Relaxed surfaces of HfCuGe (Pnma)

Miller indices refer to the conventional cell with roughly a = 6.5 Å, b = 3.9 Å, c = 7.4 Å. A slab's termination, or an adsorbate's site, needn't be the most stable one. Unless it was free, the lattice is the bulk crystal's, which may come from another functional.

A (210) slab (16 Cu, 16 Ge and 16 Hf atoms), relaxed in r2SCAN:
48
Lattice="7.373 0 0 0 10.2077 0 0 0 24.0364" pbc="T T F"
Ge 4.574 0.887 7.467
Ge 6.486 5.991 7.467
Hf 5.877 3.337 7.861
Hf 5.183 8.441 7.861
Cu 6.954 0.327 8.168
Cu 4.105 5.431 8.168
Cu 3.226 2.816 8.375
Cu 0.461 7.92 8.375
Ge 0.865 2.3 8.732
Ge 2.821 7.404 8.732
Hf 1.342 5.044 8.823
Hf 2.344 10.148 8.823
Ge 4.493 3.937 10.114
Ge 6.566 9.041 10.114
Hf 5.089 1.241 10.26
Hf 5.971 6.345 10.26
Cu 6.89 3.417 10.552
Cu 4.169 8.521 10.552
Cu 0.514 0.7 10.902
Cu 3.172 5.803 10.902
Hf 2.268 2.853 11.262
Hf 1.419 7.957 11.262
Ge 2.889 0.144 11.5
Ge 0.798 5.248 11.5
Ge 6.575 1.911 12.537
Ge 4.484 7.015 12.537
Hf 5.105 4.305 12.775
Hf 5.954 9.409 12.775
Cu 4.2 1.355 13.135
Cu 6.859 6.459 13.135
Cu 0.483 3.741 13.484
Cu 3.204 8.845 13.484
Hf 1.402 0.814 13.777
Hf 2.284 5.918 13.777
Ge 2.88 3.221 13.922
Ge 0.807 8.325 13.922
Hf 6.031 2.114 15.213
Hf 5.029 7.218 15.213
Ge 6.508 4.858 15.305
Ge 4.552 9.962 15.305
Cu 4.147 4.343 15.662
Cu 6.912 9.446 15.662
Cu 3.268 1.728 15.869
Cu 0.419 6.832 15.869
Hf 1.496 3.822 16.175
Hf 2.19 8.925 16.175
Ge 0.887 1.167 16.569
Ge 2.799 6.271 16.569

A (210) slab with H added as an adsorbate (16 Cu, 16 Ge, 1 H and 16 Hf atoms), relaxed in r2SCAN with the first 24 atoms held:
49
Lattice="7.373 0 0 0 10.2077 0 0 0 24.0364" pbc="T T F"
Ge 4.574 0.887 6.217
Ge 6.486 5.991 6.217
Hf 5.877 3.337 6.611
Hf 5.183 8.441 6.611
Cu 6.954 0.327 6.918
Cu 4.105 5.431 6.918
Cu 3.226 2.816 7.125
Cu 0.461 7.92 7.125
Ge 0.865 2.3 7.482
Ge 2.821 7.404 7.482
Hf 1.342 5.044 7.573
Hf 2.344 10.148 7.573
Ge 4.493 3.937 8.864
Ge 6.566 9.041 8.864
Hf 5.089 1.241 9.01
Hf 5.971 6.345 9.01
Cu 6.89 3.417 9.302
Cu 4.169 8.521 9.302
Cu 0.514 0.7 9.652
Cu 3.172 5.803 9.652
Hf 2.268 2.853 10.012
Hf 1.419 7.957 10.012
Ge 2.889 0.144 10.25
Ge 0.798 5.248 10.25
Ge 6.574 1.9 11.29
Ge 4.483 7.007 11.285
Hf 5.1 4.296 11.533
Hf 5.956 9.404 11.528
Cu 4.205 1.355 11.898
Cu 6.855 6.467 11.873
Cu 0.478 3.73 12.218
Cu 3.207 8.84 12.222
Hf 1.42 0.822 12.546
Hf 2.281 5.917 12.543
Ge 2.863 3.22 12.657
Ge 0.81 8.328 12.672
Hf 6.06 2.11 13.972
Ge 6.511 4.882 14.019
Hf 5.016 7.212 13.963
Ge 4.562 9.938 14.036
Cu 4.156 4.37 14.417
Cu 6.92 9.445 14.416
Cu 3.264 1.679 14.622
Cu 0.408 6.842 14.625
Hf 1.442 3.806 14.887
Hf 2.201 8.9 14.919
H 4.434 2.791 15.201
Ge 0.883 1.156 15.348
Ge 2.779 6.256 15.349

A (210) slab with H added as an adsorbate (16 Cu, 16 Ge, 1 H and 16 Hf atoms), relaxed in r2SCAN with the first 24 atoms held:
49
Lattice="7.373 0 0 0 10.2077 0 0 0 24.0364" pbc="T T F"
Ge 4.574 0.887 6.217
Ge 6.486 5.991 6.217
Hf 5.877 3.337 6.611
Hf 5.183 8.441 6.611
Cu 6.954 0.327 6.918
Cu 4.105 5.431 6.918
Cu 3.226 2.816 7.125
Cu 0.461 7.92 7.125
Ge 0.865 2.3 7.482
Ge 2.821 7.404 7.482
Hf 1.342 5.044 7.573
Hf 2.344 10.148 7.573
Ge 4.493 3.937 8.864
Ge 6.566 9.041 8.864
Hf 5.089 1.241 9.01
Hf 5.971 6.345 9.01
Cu 6.89 3.417 9.302
Cu 4.169 8.521 9.302
Cu 0.514 0.7 9.652
Cu 3.172 5.803 9.652
Hf 2.268 2.853 10.012
Hf 1.419 7.957 10.012
Ge 2.889 0.144 10.25
Ge 0.798 5.248 10.25
Ge 6.547 1.89 11.323
Ge 4.468 7.016 11.28
Hf 5.104 4.3 11.529
Hf 5.97 9.393 11.521
Cu 6.844 6.507 11.821
Cu 4.2 1.341 11.921
Cu 0.501 3.691 12.216
Cu 3.231 8.869 12.236
Hf 1.412 0.806 12.533
Hf 2.276 5.912 12.524
Ge 2.876 3.221 12.698
Ge 0.828 8.314 12.675
Ge 6.545 4.963 13.859
Hf 5.063 7.221 13.956
Hf 6.144 2.166 14.073
Ge 4.621 9.969 14.068
Cu 4.178 4.331 14.403
Cu 6.963 9.429 14.413
Cu 3.368 1.735 14.598
Cu 0.458 6.828 14.655
Hf 1.393 3.718 14.937
Hf 2.273 8.839 14.918
Ge 1.081 1.02 15.315
Ge 2.841 6.203 15.303
H 6.953 3.204 15.558

A (210) slab with H added as an adsorbate (16 Cu, 16 Ge, 1 H and 16 Hf atoms), relaxed in r2SCAN with the first 24 atoms held:
49
Lattice="7.373 0 0 0 10.2077 0 0 0 24.0364" pbc="T T F"
Ge 4.574 0.887 6.217
Ge 6.486 5.991 6.217
Hf 5.877 3.337 6.611
Hf 5.183 8.441 6.611
Cu 6.954 0.327 6.918
Cu 4.105 5.431 6.918
Cu 3.226 2.816 7.125
Cu 0.461 7.92 7.125
Ge 0.865 2.3 7.482
Ge 2.821 7.404 7.482
Hf 1.342 5.044 7.573
Hf 2.344 10.148 7.573
Ge 4.493 3.937 8.864
Ge 6.566 9.041 8.864
Hf 5.089 1.241 9.01
Hf 5.971 6.345 9.01
Cu 6.89 3.417 9.302
Cu 4.169 8.521 9.302
Cu 0.514 0.7 9.652
Cu 3.172 5.803 9.652
Hf 2.268 2.853 10.012
Hf 1.419 7.957 10.012
Ge 2.889 0.144 10.25
Ge 0.798 5.248 10.25
Ge 6.569 1.902 11.284
Ge 4.485 7.012 11.297
Hf 5.118 4.302 11.518
Hf 5.956 9.396 11.53
Cu 4.198 1.336 11.892
Cu 6.87 6.476 11.888
Cu 0.483 3.735 12.221
Cu 3.201 8.847 12.258
Hf 1.403 0.817 12.511
Hf 2.288 5.894 12.511
Ge 2.889 3.217 12.665
Ge 0.825 8.335 12.705
Hf 6.015 2.111 13.958
Ge 6.527 4.859 14.043
Hf 5.065 7.217 13.972
Ge 4.555 9.954 14.07
Cu 4.171 4.322 14.404
Cu 6.947 9.474 14.412
Cu 3.27 1.734 14.617
Cu 0.461 6.82 14.614
Hf 1.514 3.828 14.922
Hf 2.232 8.913 15.156
Ge 0.875 1.219 15.265
Ge 2.844 6.241 15.293
H 2.41 9.298 16.944
